Relaxed structures from a DFT study of a free-standing (010) film of 6 cation layers cut from monoclinic (P21/c) Hf0.5Zr0.5O2; Hf and Zr in alternate planes, with 2 NH3 taken up on each face per 27 Å² cell

They can include metastable forms, forms that only their symmetry keeps from distorting, and reference structures, such as a clean host or a free molecule. Many lattices were held, and may come from another functional. Learned potentials proposed many of the starting structures, and made any amorphous part.

A film (12 H, 6 Hf, 4 N, 24 O and 6 Zr atoms), relaxed in r2SCAN+rVV10:
52
Lattice="5.1073 0 0 0.8419 5.2008 0 0 0 32.7" pbc="T T F"
H 1.513 0.82 6.991
H 5.414 1.979 7.029
H 5.097 0.386 7.41
N 0.673 1.139 7.461
H 3.069 3.073 7.647
H 3.775 1.651 8.117
N 3.297 2.478 8.433
O 3.339 5.068 8.777
O 0.895 3.567 8.949
H 1.667 4.161 8.889
Zr 1.704 1.524 9.658
Hf 4.227 3.773 10.04
O 4.95 1.7 10.498
O 2.315 0.148 11.226
O 2.714 2.747 11.164
O 5.458 4.341 11.629
Zr 3.916 1.118 12.228
Hf 2.099 4.151 12.681
O 0.555 0.887 13.251
O 3.252 2.551 13.692
O 3.682 5.134 13.836
O 0.961 3.497 14.252
Zr 1.69 1.546 14.851
Hf 4.316 3.718 15.28
O 5.012 1.766 15.847
O 2.325 0.116 16.341
O 2.743 2.739 16.403
O 5.459 4.354 16.855
Zr 3.899 1.119 17.452
Hf 2.115 4.146 17.881
O 0.568 0.888 18.443
O 3.263 2.553 18.906
O 3.674 5.126 19.053
O 0.958 3.502 19.459
Zr 1.672 1.545 20.051
Hf 4.33 3.706 20.5
O 5.007 1.738 21.066
O 2.729 2.763 21.515
O 2.29 0.115 21.578
O 5.384 4.261 22.215
Zr 3.806 1.165 22.701
Hf 2.124 4.116 23.06
O 0.509 0.934 23.753
H 1.279 1.532 23.841
O 2.889 2.435 23.957
N 3.702 5.026 24.307
H 4.164 4.194 24.634
H 2.621 0.419 25.091
N 1.101 3.753 25.216
H 5.538 2.989 25.276
H 5.82 4.596 25.621
H 1.936 3.457 25.709

A film (12 H, 6 Hf, 4 N, 24 O and 6 Zr atoms), relaxed in r2SCAN+rVV10:
52
Lattice="5.1073 0 0 0.8419 5.2008 0 0 0 32.7" pbc="T T F"
H 5.247 1.803 7.02
H 0.848 0.313 7.094
N 0.346 1.017 7.623
H 4.535 0.662 7.912
H 0.62 3.587 7.853
H 3.037 3.256 7.962
O 3.336 2.499 8.48
O 3.448 5.097 8.715
N 0.886 3.557 8.831
H 1.632 4.24 8.929
Zr 1.731 1.513 9.568
Hf 4.211 3.764 10.063
O 5 1.723 10.538
O 2.691 2.728 11.133
O 2.306 0.133 11.187
O 5.473 4.345 11.571
Zr 3.918 1.112 12.188
Hf 2.098 4.137 12.659
O 0.537 0.851 13.248
O 3.249 2.535 13.661
O 3.676 5.112 13.803
O 0.947 3.467 14.207
Zr 1.687 1.526 14.819
Hf 4.312 3.701 15.252
O 5.014 1.755 15.827
O 2.324 0.1 16.312
O 2.74 2.725 16.371
O 5.461 4.341 16.819
Zr 3.897 1.103 17.422
Hf 2.113 4.13 17.852
O 0.565 0.87 18.418
O 3.26 2.536 18.877
O 3.672 5.11 19.023
O 0.955 3.485 19.427
Zr 1.669 1.529 20.023
Hf 4.327 3.691 20.47
O 5.005 1.723 21.037
O 2.288 0.099 21.549
O 2.727 2.748 21.485
O 5.382 4.246 22.183
Zr 3.804 1.148 22.67
Hf 2.121 4.099 23.03
O 0.506 0.917 23.725
H 1.276 1.515 23.811
O 2.886 2.418 23.925
N 3.7 5.008 24.277
H 4.159 4.176 24.605
H 2.618 0.402 25.06
H 5.533 2.97 25.24
N 1.097 3.734 25.184
H 5.813 4.577 25.586
H 1.93 3.439 25.68
